Relaxed structures from a DFT study of RhCl(CO)2 adsorbed on Si-terminated MnP-type RhSi(011) (axes b < a < c)

They can include metastable forms and reference structures, such as a clean host or a free molecule. Learned potentials proposed many of the starting structures, and made any amorphous part.

A slab (C2ClO2Rh49Si48), relaxed in rev-vdW-DF2 with the first 48 atoms held:
102
Lattice="13.2151 0 0 -5.5688 11.9845 0 0 0 25" pbc="T T F"
Si 12.645 1.027 6
Si 5.431 1.414 6
Si 7.949 4.023 6
Si 0.735 4.41 6
Si 3.253 7.019 6
Si 9.255 7.406 6
Si -1.443 10.016 6
Si 4.559 10.403 6
Rh 10.353 0.718 6.726
Rh 1.421 2.201 6.726
Rh 5.657 3.714 6.726
Rh 9.94 5.197 6.726
Rh 0.961 6.71 6.726
Rh 5.244 8.194 6.726
Rh -3.735 9.707 6.726
Rh 0.548 11.19 6.726
Rh 3.475 0.243 6.992
Rh 7.711 1.756 6.992
Rh -1.221 3.239 6.992
Rh 3.015 4.752 6.992
Rh 7.298 6.235 6.992
Rh -1.681 7.748 6.992
Rh 2.602 9.231 6.992
Rh 6.838 10.744 6.992
Si 3.701 2.543 7.718
Si 9.702 2.93 7.718
Si -0.995 5.539 7.718
Si 5.006 5.926 7.718
Si 7.524 8.535 7.718
Si 0.31 8.922 7.718
Si 2.828 11.531 7.718
Si -4.386 11.918 7.718
Si 0.161 2.173 8.795
Si 6.162 2.559 8.795
Si 8.68 5.169 8.795
Si 1.466 5.556 8.795
Si 3.984 8.165 8.795
Si -3.23 8.552 8.795
Si -0.712 11.161 8.795
Si 5.289 11.548 8.795
Rh 6.848 0.35 9.521
Rh 11.084 1.863 9.521
Rh 2.152 3.346 9.521
Rh 6.388 4.859 9.521
Rh -2.544 6.343 9.521
Rh 1.692 7.856 9.521
Rh 5.975 9.339 9.521
Rh -3.004 10.852 9.521
Rh 4.224 1.395 9.732
Rh 8.442 2.92 9.732
Rh -0.462 4.4 9.734
Rh 3.742 5.918 9.733
Rh 8.049 7.386 9.732
Rh -0.956 8.911 9.735
Rh 3.355 10.383 9.713
Rh 7.568 11.908 9.735
Si 9.125 0.703 10.486
Si 1.931 1.082 10.478
Si 4.424 3.706 10.48
Si 10.459 4.076 10.471
Si -0.265 6.705 10.492
Si 5.754 7.073 10.475
Si 8.252 9.694 10.477
Si 1.063 10.069 10.453
Si -2.386 9.765 11.647
Si 5.618 0.459 11.671
Si 11.7 0.778 11.665
Si 0.907 3.456 11.667
Si 6.993 3.775 11.657
Si 9.464 6.43 11.671
Si 2.266 6.793 11.698
Si 4.743 9.447 11.655
Rh -1.397 3.134 12.238
Rh 7.14 6.15 12.249
Rh -1.675 7.562 12.248
Rh 2.445 9.155 12.194
Rh 3.314 0.157 12.252
Rh 7.708 1.563 12.257
Rh 3.006 4.577 12.256
Rh 6.84 10.556 12.261
Rh -0.16 10.134 12.442
Rh 0.718 1.156 12.495
Rh 5.007 2.636 12.499
Rh 9.219 4.137 12.465
Rh 0.296 5.623 12.502
Rh 4.53 7.149 12.483
Rh 8.837 8.617 12.491
Rh 4.142 11.617 12.505
Si 2.708 2.339 13.036
Si 5.237 4.945 13.04
Si 6.53 8.322 13.035
Si -4.149 10.926 13.039
Si 1.832 11.298 13.042
Si 9.937 1.935 13.062
Si -2.031 5.261 13.162
Si 0.564 7.959 13.255
Rh -1.115 6.535 14.786
Cl 0.941 8.115 15.394
C -2.667 7.327 15.542
C -0.66 5.119 15.982
O 9.554 7.705 15.984
O -0.47 4.227 16.681

A slab (C2ClO2Rh49Si48), relaxed in rev-vdW-DF2 with the first 48 atoms held:
102
Lattice="13.2151 0 0 -5.5688 11.9845 0 0 0 25" pbc="T T F"
Si 12.645 1.027 6
Si 5.431 1.414 6
Si 7.949 4.023 6
Si 0.735 4.41 6
Si 3.253 7.019 6
Si 9.255 7.406 6
Si -1.443 10.016 6
Si 4.559 10.403 6
Rh 10.353 0.718 6.726
Rh 1.421 2.201 6.726
Rh 5.657 3.714 6.726
Rh 9.94 5.197 6.726
Rh 0.961 6.71 6.726
Rh 5.244 8.194 6.726
Rh -3.735 9.707 6.726
Rh 0.548 11.19 6.726
Rh 3.475 0.243 6.992
Rh 7.711 1.756 6.992
Rh -1.221 3.239 6.992
Rh 3.015 4.752 6.992
Rh 7.298 6.235 6.992
Rh -1.681 7.748 6.992
Rh 2.602 9.231 6.992
Rh 6.838 10.744 6.992
Si 3.701 2.543 7.718
Si 9.702 2.93 7.718
Si -0.995 5.539 7.718
Si 5.006 5.926 7.718
Si 7.524 8.535 7.718
Si 0.31 8.922 7.718
Si 2.828 11.531 7.718
Si -4.386 11.918 7.718
Si 0.161 2.173 8.795
Si 6.162 2.559 8.795
Si 8.68 5.169 8.795
Si 1.466 5.556 8.795
Si 3.984 8.165 8.795
Si -3.23 8.552 8.795
Si -0.712 11.161 8.795
Si 5.289 11.548 8.795
Rh 6.848 0.35 9.521
Rh 11.084 1.863 9.521
Rh 2.152 3.346 9.521
Rh 6.388 4.859 9.521
Rh -2.544 6.343 9.521
Rh 1.692 7.856 9.521
Rh 5.975 9.339 9.521
Rh -3.004 10.852 9.521
Rh 4.223 1.396 9.738
Rh -0.474 4.395 9.724
Rh 3.75 5.915 9.727
Rh -0.95 8.907 9.737
Rh 3.346 10.382 9.736
Rh 7.569 11.908 9.731
Rh 8.456 2.951 9.761
Rh 8.034 7.374 9.824
Si 9.124 0.712 10.478
Si 1.929 1.082 10.475
Si 4.431 3.708 10.467
Si 10.473 4.086 10.492
Si -0.269 6.702 10.496
Si 5.74 7.054 10.519
Si 8.258 9.703 10.489
Si 1.058 10.069 10.487
Si 0.905 3.45 11.641
Si 6.971 3.811 11.647
Si 9.439 6.435 11.583
Si 4.729 9.452 11.647
Si -2.366 9.79 11.641
Si 5.617 0.462 11.664
Si 11.69 0.787 11.655
Si 2.325 6.807 11.661
Rh -1.395 3.154 12.237
Rh 2.993 4.58 12.231
Rh 6.839 10.561 12.25
Rh 3.311 0.173 12.268
Rh 7.705 1.58 12.25
Rh -1.685 7.584 12.253
Rh 2.443 9.155 12.277
Rh 0.703 1.174 12.49
Rh 4.994 2.64 12.49
Rh 9.188 4.137 12.47
Rh 0.33 5.613 12.482
Rh 4.561 7.159 12.543
Rh -0.15 10.162 12.502
Rh 4.14 11.626 12.497
Rh 8.855 8.653 12.648
Rh 7.161 6.091 12.662
Si 2.693 2.35 13.041
Si -4.16 10.981 13.018
Si 9.938 1.948 13.065
Si 5.158 4.919 13.07
Si 0.531 7.926 13.058
Si 6.491 8.4 13.092
Si 1.838 11.34 13.053
Si -1.805 5.182 13.384
Rh 9.535 6.446 13.985
C 7.814 5.623 14.596
C -3.5 8.317 14.617
O -3.161 8.999 15.508
O 7.368 5.132 15.567
Cl -1.96 5.229 15.565

A slab (C2ClO2Rh49Si48), relaxed in rev-vdW-DF2 with the first 48 atoms held:
102
Lattice="13.2151 0 0 -5.5688 11.9845 0 0 0 25" pbc="T T F"
Si 12.645 1.027 6
Si 5.431 1.414 6
Si 7.949 4.023 6
Si 0.735 4.41 6
Si 3.253 7.019 6
Si 9.255 7.406 6
Si -1.443 10.016 6
Si 4.559 10.403 6
Rh 10.353 0.718 6.726
Rh 1.421 2.201 6.726
Rh 5.657 3.714 6.726
Rh 9.94 5.197 6.726
Rh 0.961 6.71 6.726
Rh 5.244 8.194 6.726
Rh -3.735 9.707 6.726
Rh 0.548 11.19 6.726
Rh 3.475 0.243 6.992
Rh 7.711 1.756 6.992
Rh -1.221 3.239 6.992
Rh 3.015 4.752 6.992
Rh 7.298 6.235 6.992
Rh -1.681 7.748 6.992
Rh 2.602 9.231 6.992
Rh 6.838 10.744 6.992
Si 3.701 2.543 7.718
Si 9.702 2.93 7.718
Si -0.995 5.539 7.718
Si 5.006 5.926 7.718
Si 7.524 8.535 7.718
Si 0.31 8.922 7.718
Si 2.828 11.531 7.718
Si -4.386 11.918 7.718
Si 0.161 2.173 8.795
Si 6.162 2.559 8.795
Si 8.68 5.169 8.795
Si 1.466 5.556 8.795
Si 3.984 8.165 8.795
Si -3.23 8.552 8.795
Si -0.712 11.161 8.795
Si 5.289 11.548 8.795
Rh 6.848 0.35 9.521
Rh 11.084 1.863 9.521
Rh 2.152 3.346 9.521
Rh 6.388 4.859 9.521
Rh -2.544 6.343 9.521
Rh 1.692 7.856 9.521
Rh 5.975 9.339 9.521
Rh -3.004 10.852 9.521
Rh 4.225 1.39 9.73
Rh 8.439 2.92 9.731
Rh -0.472 4.388 9.731
Rh 3.744 5.918 9.723
Rh 8.046 7.386 9.729
Rh -0.953 8.916 9.732
Rh 3.35 10.383 9.734
Rh 7.573 11.924 9.739
Si 9.122 0.707 10.476
Si 1.938 1.087 10.489
Si 4.419 3.71 10.456
Si 10.449 4.075 10.479
Si -0.267 6.699 10.473
Si 5.75 7.076 10.486
Si 8.245 9.71 10.478
Si 1.053 10.069 10.478
Si 5.593 0.444 11.643
Si 11.7 0.767 11.664
Si 0.927 3.412 11.675
Si 7.009 3.792 11.664
Si 9.428 6.431 11.658
Si 2.309 6.781 11.658
Si 4.74 9.442 11.669
Si -2.437 9.788 11.687
Rh 3.3 0.141 12.239
Rh 7.697 1.571 12.248
Rh 3.009 4.571 12.232
Rh -1.689 7.561 12.239
Rh -1.384 3.149 12.25
Rh 7.124 6.148 12.261
Rh 2.431 9.151 12.257
Rh 6.826 10.534 12.255
Rh 5.008 2.628 12.443
Rh 8.825 8.6 12.44
Rh 0.699 1.104 12.485
Rh 9.234 4.151 12.501
Rh 0.316 5.616 12.483
Rh 4.531 7.154 12.502
Rh -0.175 10.14 12.49
Rh 4.128 11.621 12.495
Si 9.929 1.938 13.037
Si 5.22 4.927 13.045
Si -1.982 5.33 13.039
Si 0.534 7.928 13.031
Si 1.821 11.324 13.037
Si 2.716 2.392 13.14
Si 6.53 8.33 13.065
Si -4.191 10.891 13.279
Rh 2.32 0.865 14.769
Cl -3.953 10.354 15.385
C 4.001 0.931 15.674
C 1.114 1.886 15.834
O 5.013 1.042 16.21
O 0.428 2.578 16.445

A slab (C2ClO2Rh49Si48), relaxed in rev-vdW-DF2 with the first 48 atoms held:
102
Lattice="13.2151 0 0 -5.5688 11.9845 0 0 0 25" pbc="T T F"
Si 12.645 1.027 6
Si 5.431 1.414 6
Si 7.949 4.023 6
Si 0.735 4.41 6
Si 3.253 7.019 6
Si 9.255 7.406 6
Si -1.443 10.016 6
Si 4.559 10.403 6
Rh 10.353 0.718 6.726
Rh 1.421 2.201 6.726
Rh 5.657 3.714 6.726
Rh 9.94 5.197 6.726
Rh 0.961 6.71 6.726
Rh 5.244 8.194 6.726
Rh -3.735 9.707 6.726
Rh 0.548 11.19 6.726
Rh 3.475 0.243 6.992
Rh 7.711 1.756 6.992
Rh -1.221 3.239 6.992
Rh 3.015 4.752 6.992
Rh 7.298 6.235 6.992
Rh -1.681 7.748 6.992
Rh 2.602 9.231 6.992
Rh 6.838 10.744 6.992
Si 3.701 2.543 7.718
Si 9.702 2.93 7.718
Si -0.995 5.539 7.718
Si 5.006 5.926 7.718
Si 7.524 8.535 7.718
Si 0.31 8.922 7.718
Si 2.828 11.531 7.718
Si -4.386 11.918 7.718
Si 0.161 2.173 8.795
Si 6.162 2.559 8.795
Si 8.68 5.169 8.795
Si 1.466 5.556 8.795
Si 3.984 8.165 8.795
Si -3.23 8.552 8.795
Si -0.712 11.161 8.795
Si 5.289 11.548 8.795
Rh 6.848 0.35 9.521
Rh 11.084 1.863 9.521
Rh 2.152 3.346 9.521
Rh 6.388 4.859 9.521
Rh -2.544 6.343 9.521
Rh 1.692 7.856 9.521
Rh 5.975 9.339 9.521
Rh -3.004 10.852 9.521
Rh 4.234 1.404 9.734
Rh 8.438 2.922 9.733
Rh -0.47 4.39 9.733
Rh 3.74 5.915 9.735
Rh 8.051 7.387 9.713
Rh -0.951 8.912 9.735
Rh 3.351 10.383 9.732
Rh 7.569 11.909 9.732
Si 9.12 0.71 10.48
Si 1.94 1.079 10.471
Si 4.431 3.709 10.492
Si 10.45 4.077 10.475
Si -0.267 6.697 10.477
Si 5.76 7.073 10.453
Si 8.252 9.691 10.486
Si 1.058 10.07 10.478
Si 2.31 6.768 11.647
Si 5.603 0.459 11.667
Si 11.689 0.778 11.657
Si 0.944 3.433 11.671
Si 6.962 3.797 11.698
Si 9.439 6.451 11.655
Si 4.745 9.448 11.671
Si -2.388 9.766 11.665
Rh 3.299 0.138 12.238
Rh -1.379 3.154 12.249
Rh 3.021 4.566 12.248
Rh 7.141 6.159 12.194
Rh 7.702 1.58 12.256
Rh -1.679 7.559 12.26
Rh 2.442 9.145 12.252
Rh 6.835 10.552 12.257
Rh 4.536 7.138 12.442
Rh 0.7 1.141 12.465
Rh 4.992 2.627 12.5
Rh 9.226 4.153 12.483
Rh 0.318 5.621 12.491
Rh 8.838 8.621 12.505
Rh -0.155 10.144 12.495
Rh 4.134 11.624 12.499
Si 9.933 1.948 13.04
Si -1.99 5.326 13.035
Si 0.547 7.93 13.039
Si 6.528 8.302 13.042
Si 1.835 11.327 13.036
Si -4.151 10.923 13.062
Si 2.665 2.264 13.161
Si 5.26 4.962 13.255
Rh 3.584 3.535 14.786
Cl 5.634 5.118 15.394
C 2.03 4.318 15.547
C 4.045 2.115 15.974
O 1.034 4.689 15.992
O 4.241 1.219 16.668
